Relaxed structures: I4/mmm Bi2O2Te(101) on Cmcm CaSO4(100)

3 cells of Bi2O2Te(101) on 2 of CaSO4(100), with [13-1] along [011]; the film is strained by +4.8% and +3.5% in the plane and −2.8% along its normal. The learned potential PET-MAD placed the film on the substrate, for up to three pairs of terminations. DFT then relaxed up to 6 Å on each side of the interface, with the rest of the substrate held and the rest of the film rigid, and the same atoms of each slab alone.

The slab of Cmcm CaSO4(100) alone (24 Ca, 96 O and 24 S atoms), relaxed in r2SCAN+rVV10:
144
Lattice="6.1802 6.9712 0 -6.1802 6.9712 0 0 0 33.6" pbc="T T F"
O -0.053 1.747 6.943
O 0.054 5.233 6.946
O -0.053 8.718 6.943
O 0.054 12.204 6.946
S 0.934 1.746 8.013
O 1.854 2.918 7.955
O -1.852 4.059 7.955
S -0.934 5.231 8.016
O -1.854 6.402 7.959
O 4.326 6.402 7.959
O -4.326 7.545 7.952
O 1.854 7.545 7.952
S 0.934 8.717 8.013
O 1.854 9.889 7.955
O -1.852 11.03 7.955
S -0.934 12.202 8.016
Ca -4.07 5.231 8.19
Ca 2.111 5.231 8.19
Ca -2.115 8.716 8.19
Ca 4.066 8.716 8.19
O 0.186 1.744 9.305
O -0.185 5.231 9.307
O 0.186 8.715 9.305
O -0.185 12.202 9.307
O -3.146 5.23 10.398
O 3.034 5.231 10.398
O -3.033 8.712 10.397
O 3.147 8.712 10.397
Ca 0.917 1.743 11.571
O -1.27 2.926 11.578
O 1.27 4.045 11.576
S -4.026 5.229 11.588
Ca -0.918 5.229 11.573
S 2.154 5.229 11.588
O -4.911 6.411 11.581
O 1.269 6.411 11.581
O -1.269 7.532 11.579
O 4.911 7.532 11.579
S -2.154 8.714 11.588
Ca 0.917 8.714 11.571
S 4.026 8.714 11.588
O -1.27 9.897 11.578
O 1.271 11.017 11.576
Ca -0.918 12.201 11.573
O -3.157 5.228 12.78
O 3.023 5.228 12.78
O -3.023 8.714 12.78
O 3.157 8.714 12.78
O 0.067 1.743 13.876
O -0.067 5.228 13.876
O 0.067 8.714 13.876
O -0.067 12.2 13.876
S 0.94 1.743 15.065
O 1.824 2.922 15.065
O -1.824 4.049 15.065
Ca -4.013 5.228 15.065
S -0.94 5.228 15.065
Ca 2.167 5.228 15.065
O -1.824 6.408 15.065
O 4.356 6.408 15.065
O -4.356 7.534 15.065
O 1.824 7.535 15.065
Ca -2.167 8.714 15.065
S 0.94 8.714 15.065
Ca 4.013 8.714 15.065
O 1.824 9.894 15.065
O -1.824 11.02 15.065
S -0.94 12.2 15.065
O 0.067 1.743 16.253
O -0.067 5.228 16.253
O 0.067 8.714 16.253
O -0.067 12.2 16.253
O -3.157 5.228 17.349
O 3.023 5.228 17.349
O -3.023 8.714 17.349
O 3.157 8.714 17.349
Ca 0.923 1.743 18.537
O -1.266 2.922 18.537
O 1.266 4.049 18.537
S -4.03 5.228 18.537
Ca -0.923 5.228 18.537
S 2.15 5.228 18.537
O -4.914 6.408 18.537
O 1.266 6.408 18.537
O -1.266 7.534 18.537
O 4.914 7.534 18.537
S -2.15 8.714 18.537
Ca 0.923 8.714 18.537
S 4.03 8.714 18.537
O -1.266 9.894 18.537
O 1.266 11.02 18.537
Ca -0.923 12.2 18.537
O -3.157 5.228 19.726
O 3.023 5.228 19.726
O -3.023 8.714 19.726
O 3.157 8.714 19.726
O 0.067 1.743 20.821
O -0.067 5.228 20.821
O 0.067 8.714 20.821
O -0.067 12.2 20.821
S 0.935 1.744 22.014
O 1.819 2.927 22.025
O -1.821 4.046 22.022
Ca -4.01 5.23 22.03
S -0.937 5.229 22.014
Ca 2.17 5.23 22.03
O -1.821 6.412 22.023
O 4.358 6.411 22.023
O -4.359 7.532 22.025
O 1.82 7.533 22.025
Ca -2.174 8.714 22.031
S 0.935 8.715 22.014
Ca 4.006 8.714 22.031
O 1.82 9.898 22.025
O -1.822 11.018 22.023
S -0.936 12.2 22.014
O 0.055 1.743 23.205
O -0.058 5.231 23.204
O 0.055 8.714 23.204
O -0.057 12.201 23.205
O -3.274 5.234 24.293
O 2.906 5.234 24.293
O -2.902 8.712 24.295
O 3.278 8.712 24.295
Ca 0.976 1.747 25.414
Ca -0.982 5.235 25.415
Ca 0.976 8.718 25.414
Ca -0.982 12.206 25.415
O -1.238 2.92 25.644
O 1.236 4.061 25.639
S -4.026 5.232 25.583
S 2.154 5.232 25.583
O -4.945 6.404 25.642
O 1.235 6.404 25.642
S -2.156 8.719 25.588
S 4.024 8.719 25.588
O -1.238 9.892 25.645
O 1.236 11.031 25.639
O -1.236 7.549 25.655
O 4.945 7.549 25.655
O -3.04 5.232 26.654
O 3.141 5.231 26.654
O -3.146 8.722 26.657
O 3.034 8.721 26.656

The strained slab of I4/mmm Bi2O2Te(101) alone (36 Bi, 36 O and 18 Te atoms), relaxed in r2SCAN+rVV10:
90
Lattice="6.1802 6.9712 0 -6.1802 6.9712 0 0 0 33.6" pbc="T T F"
Bi -4.344 6.958 6.521
Bi -0.224 6.958 6.52
Bi 3.896 6.958 6.52
O -0.048 1.098 6.795
O -2.107 8.07 6.795
O 2.013 8.069 6.794
Te -1.996 4.714 7.43
Te 2.124 4.715 7.43
Te 0.064 11.685 7.43
O -4.198 7.719 8.538
O -0.078 7.719 8.536
O 4.042 7.719 8.536
Bi -0.135 1.8 8.815
Bi -2.195 8.771 8.815
Bi 1.926 8.771 8.814
Bi -4.484 5.742 10.004
Bi -0.363 5.742 10.004
Bi 3.757 5.742 10.004
O -0.052 0.122 10.353
O -2.113 7.093 10.352
O 2.007 7.093 10.353
Te -2.115 3.453 11.271
Te 2.005 3.453 11.271
Te -0.055 10.425 11.272
O -4.265 6.465 12.227
O -0.145 6.465 12.227
O 3.975 6.465 12.227
Bi -0.141 0.613 12.625
Bi -2.201 7.584 12.625
Bi 1.919 7.584 12.625
Bi -0.142 4.65 13.626
Bi 3.978 4.65 13.626
Bi 1.918 11.621 13.626
O -2.204 5.787 14.031
O 1.916 5.787 14.031
O -0.144 12.758 14.031
Te -4.266 9.006 14.965
Te -0.146 9.007 14.965
Te 3.974 9.007 14.965
O -4.265 5.218 15.917
O -0.145 5.218 15.917
O 3.975 5.218 15.917
Bi -2.201 6.337 16.315
Bi 1.919 6.337 16.315
Bi -0.141 13.308 16.315
Bi -0.142 3.402 17.316
Bi -2.202 10.374 17.316
Bi 1.918 10.374 17.316
O -2.204 4.54 17.721
O 1.916 4.54 17.721
O -0.144 11.511 17.721
Te -4.266 7.759 18.655
Te -0.146 7.759 18.655
Te 3.974 7.759 18.655
O -0.145 3.97 19.607
O -2.205 10.942 19.607
O 1.915 10.942 19.607
Bi -2.201 5.09 20.005
Bi 1.919 5.09 20.005
Bi -0.141 12.061 20.005
Bi -0.142 2.155 21.006
Bi -2.202 9.126 21.006
Bi 1.918 9.126 21.006
O -2.204 3.292 21.412
O 1.916 3.292 21.412
O -0.144 10.264 21.412
Te -4.266 6.512 22.345
Te -0.146 6.512 22.345
Te 3.974 6.512 22.345
O -0.11 2.788 23.263
O -2.17 9.759 23.263
O 1.95 9.759 23.263
Bi -2.399 4.055 23.605
Bi 1.721 4.055 23.605
Bi -0.339 11.026 23.605
Bi -0.199 1.072 24.773
Bi -2.259 8.044 24.773
Bi 1.861 8.044 24.773
O -4.248 9.137 25.036
O -0.128 9.137 25.036
O 3.992 9.137 25.036
Te -4.061 5.184 26.137
Te 0.059 5.184 26.137
Te 4.179 5.184 26.137
O -0.106 1.806 26.799
O -2.166 8.777 26.799
O 1.954 8.777 26.799
Bi -2.365 2.918 27.074
Bi 1.755 2.918 27.074
Bi -0.305 9.89 27.074
